Relaxed point defects in SbAs3B4 (Pmn21)

Each is one defect in a periodic cell, named by the atoms that it adds and removes. Nearby atoms may have rearranged, and its site needn't be the most stable one. Unless it was free, the lattice is the bulk crystal's, which may come from another functional.

Sb in place of one B atom (As24B31Sb9, charge +2), loosely relaxed in r2SCAN:
64
Lattice="6.8943 5.9718 -5.709 6.8943 -5.9718 -5.709 -6.8943 5.9718 -5.709" pbc="T T T"
B 6.892 5.03 -14.87
As 5.148 4.029 -14.271
As 8.636 4.029 -14.27
B 1.873 3.885 -12.239
B 5.074 3.942 -12.183
B 8.712 3.942 -12.183
B 1.807 9.913 -12.187
B 6.892 1.188 -12.121
B 3.455 0.952 -12.016
B 10.33 0.952 -12.016
B 3.437 6.921 -12.006
As 1.734 1.991 -11.431
As 5.142 2.034 -11.404
As 8.643 2.034 -11.403
As 3.448 4.929 -11.424
Sb 6.893 4.99 -11.416
As 1.73 7.999 -11.431
Sb -0.002 10.963 -11.412
B 3.459 -1.123 -9.348
B 10.325 -1.123 -9.348
B -1.663 1.96 -9.34
B 1.659 1.96 -9.34
B 5.257 2.074 -9.335
B 8.528 2.074 -9.335
B 3.522 4.837 -9.34
B -1.681 8.106 -9.344
B 1.677 8.105 -9.344
B 6.892 -0.965 -9.174
Sb -0.002 5.046 -9.205
B 6.892 5.031 -9.163
As 5.144 -2.045 -8.615
As 8.64 -2.045 -8.615
Sb 3.496 0.949 -8.556
Sb 10.29 0.949 -8.556
As -0.002 1.037 -8.557
As 6.892 1.083 -8.623
As 5.221 3.982 -8.563
As 8.564 3.981 -8.563
Sb -3.438 6.948 -8.556
Sb 3.434 6.948 -8.556
As -2.018 3.762 -8.47
As 2.013 3.762 -8.47
As -0.002 7.412 -8.465
B 6.893 -4.849 -6.475
B 5.018 -2.087 -6.53
B -0.002 1.126 -6.474
B 6.892 1.198 -6.539
B 5.083 3.941 -6.478
B -1.858 3.894 -6.411
B 1.854 3.894 -6.411
B 3.454 0.949 -6.297
Sb 6.893 -0.987 -6.141
As 5.157 -3.981 -5.722
As 3.443 -1.043 -5.715
As -1.734 1.974 -5.69
As 1.731 1.974 -5.69
As 5.161 2.027 -5.723
As -3.467 4.939 -5.703
As 3.463 4.939 -5.703
Sb -0.002 4.986 -5.739
B 3.368 -1.135 -3.631
B -1.634 2.009 -3.62
B 1.63 2.009 -3.62
As -0.002 1.038 -2.851

Sb in place of one B atom (As24B31Sb9, charge +1, atomic moments summing to 0.5 μB), loosely relaxed in r2SCAN:
64
Lattice="6.8943 5.9718 -5.709 6.8943 -5.9718 -5.709 -6.8943 5.9718 -5.709" pbc="T T T"
B 6.892 5.037 -14.874
As 5.138 4.038 -14.274
As 8.646 4.038 -14.274
B 1.856 3.891 -12.232
B 5.067 3.945 -12.189
B 8.717 3.946 -12.188
B 1.81 9.917 -12.193
B 6.892 1.225 -12.141
B 3.458 0.952 -12.021
B 10.327 0.953 -12.02
B 3.435 6.92 -12.007
As 1.737 1.992 -11.434
As 5.144 2.04 -11.404
As 8.641 2.041 -11.404
As 3.444 4.927 -11.427
Sb 6.892 4.99 -11.423
As 1.73 8.005 -11.435
B -1.684 8.126 -9.35
B 1.679 8.126 -9.35
B 3.474 -1.126 -9.339
B 10.31 -1.126 -9.34
B -1.677 1.945 -9.347
B 1.674 1.945 -9.347
B 5.263 2.075 -9.332
B 8.523 2.075 -9.332
B 3.539 4.831 -9.348
B 6.893 -0.97 -9.209
B 6.893 5.03 -9.164
Sb -0.002 5.026 -9.058
As 5.162 -2.044 -8.609
As 8.624 -2.045 -8.61
Sb 3.499 0.946 -8.56
Sb 10.287 0.946 -8.559
As -0.002 1.046 -8.562
As 6.893 1.067 -8.617
As 5.228 3.987 -8.569
As 8.557 3.987 -8.568
Sb -3.434 6.949 -8.566
Sb 3.43 6.949 -8.566
As -2.089 3.726 -8.478
As 2.086 3.726 -8.478
As -0.002 7.458 -8.484
B 6.892 -4.847 -6.474
B 5.035 -2.079 -6.523
B -0.002 1.13 -6.474
B 6.892 1.183 -6.527
B 5.08 3.946 -6.484
B -1.893 3.875 -6.43
B 1.889 3.876 -6.43
B 3.455 0.949 -6.299
Sb 6.893 -0.987 -6.012
Sb -0.002 4.982 -5.817
As 5.155 -3.979 -5.724
As 3.447 -1.044 -5.718
As -1.738 1.974 -5.686
As 1.735 1.974 -5.687
As 5.16 2.034 -5.726
As -3.468 4.937 -5.696
As 3.465 4.938 -5.697
Sb 6.892 4.991 -5.711
B 3.352 -1.141 -3.638
B -1.629 2.01 -3.615
B 1.625 2.009 -3.616
As -0.002 1.032 -2.851

B in place of one As atom (As23B33Sb8, charge -1, atomic moments summing to 0.7 μB), loosely relaxed in r2SCAN:
64
Lattice="6.8943 5.9718 -5.709 6.8943 -5.9718 -5.709 -6.8943 5.9718 -5.709" pbc="T T T"
B 6.892 5.259 -14.803
As 5.202 4.011 -14.28
As 8.584 4.011 -14.28
Sb 3.519 6.96 -14.281
B 6.893 1.128 -12.185
B 1.811 3.908 -12.183
B 5.072 3.924 -12.193
B 8.714 3.925 -12.193
B 1.807 9.907 -12.186
B 3.429 0.955 -12.014
B 10.358 0.956 -12.013
B 3.449 6.923 -12.027
Sb 6.893 5.024 -11.47
As 1.692 1.999 -11.383
As 5.155 2.015 -11.423
As 8.632 2.016 -11.423
As 3.44 4.929 -11.426
As 1.732 7.99 -11.425
Sb -0.002 10.987 -11.376
B 3.445 -1.121 -9.333
B 10.34 -1.121 -9.333
B -1.394 1.958 -9.263
B 1.39 1.958 -9.262
B 5.245 2.05 -9.333
B 8.542 2.05 -9.333
B 3.424 4.828 -9.336
B -1.626 8.051 -9.329
B 1.624 8.051 -9.33
B 6.893 -0.963 -9.167
B -0.001 5.034 -9.161
B 6.893 5.022 -9.199
As 5.172 -2.022 -8.57
As 8.614 -2.023 -8.57
B 0 1.008 -8.55
Sb 3.373 0.988 -8.572
As 6.894 1.028 -8.565
As -1.684 3.917 -8.571
As 1.684 3.917 -8.571
As 5.175 3.967 -8.57
As 8.612 3.967 -8.57
As 0 7.026 -8.57
Sb 3.441 6.958 -8.574
B 0 1.112 -6.725
B 6.894 -4.852 -6.51
B 5.081 -2.064 -6.474
B 6.894 1.129 -6.478
B -1.819 3.916 -6.484
B 1.818 3.916 -6.484
B 5.085 3.934 -6.477
B 3.444 0.951 -6.319
As -1.699 1.988 -5.757
As 1.698 1.988 -5.757
As 5.2 -3.973 -5.674
As 3.452 -1.044 -5.717
Sb 6.893 -0.981 -5.711
As 5.16 2.018 -5.716
As -3.446 4.931 -5.717
As 3.444 4.931 -5.717
Sb 0 4.981 -5.719
B -1.623 2.035 -3.653
B 1.622 2.035 -3.653
B 3.468 -1.145 -3.627
As 0 1.032 -2.874
Sb 3.451 0.985 -2.865

B in place of one Sb atom (As24B33Sb7, charge -2), loosely relaxed in r2SCAN:
64
Lattice="6.8943 5.9718 -5.709 6.8943 -5.9718 -5.709 -6.8943 5.9718 -5.709" pbc="T T T"
B 6.895 5.015 -14.87
As 5.165 3.955 -14.278
As 8.627 3.955 -14.282
Sb 3.456 6.963 -14.275
B 6.896 1.115 -12.24
B 5.031 3.926 -12.181
B 8.761 3.926 -12.184
B 1.803 9.846 -12.182
B 1.514 4.125 -12.054
B 3.409 0.986 -12.017
B 10.382 0.984 -12.016
B 3.459 6.933 -12.008
As 5.164 1.997 -11.43
As 8.628 1.998 -11.432
As 1.683 2.092 -11.417
As 3.369 4.941 -11.422
Sb 6.897 4.982 -11.43
As 1.697 7.896 -11.425
B 0.002 5.014 -9.554
B 3.471 -1.131 -9.324
B 10.321 -1.131 -9.321
B -1.625 2.048 -9.334
B 1.628 2.049 -9.332
B 5.286 2.022 -9.319
B 8.507 2.021 -9.321
B 3.454 4.845 -9.337
B -1.629 8.008 -9.337
B 1.631 8.008 -9.339
B 6.897 -0.954 -9.216
B 6.895 5.015 -9.166
As 0.001 1.05 -8.566
Sb 3.442 0.99 -8.569
As -1.681 3.996 -8.645
As 1.683 3.997 -8.643
As 5.181 3.95 -8.57
As 8.612 3.951 -8.573
As 0.001 6.964 -8.649
Sb 3.457 6.965 -8.567
As 5.224 -1.973 -8.512
As 8.569 -1.973 -8.509
As 6.897 0.985 -8.513
B 6.896 -4.84 -6.468
B 0.001 1.138 -6.471
B 5.094 3.873 -6.47
B -1.809 3.951 -6.526
B 1.812 3.951 -6.524
B 6.895 0.75 -6.356
B 5.383 -1.848 -6.347
B 3.437 0.962 -6.301
As 5.214 -3.88 -5.709
As 3.529 -1.031 -5.716
B 6.896 -0.99 -5.737
As 5.2 1.922 -5.714
As -1.728 2.035 -5.715
As 1.73 2.035 -5.714
As -3.459 4.925 -5.725
As 3.462 4.924 -5.722
Sb 0.001 4.993 -5.745
Sb 6.896 4.979 -5.718
B 3.444 -1.128 -3.631
B -1.621 2.075 -3.606
B 1.624 2.076 -3.605
As 0.002 1.049 -2.855
Sb 3.439 0.991 -2.859
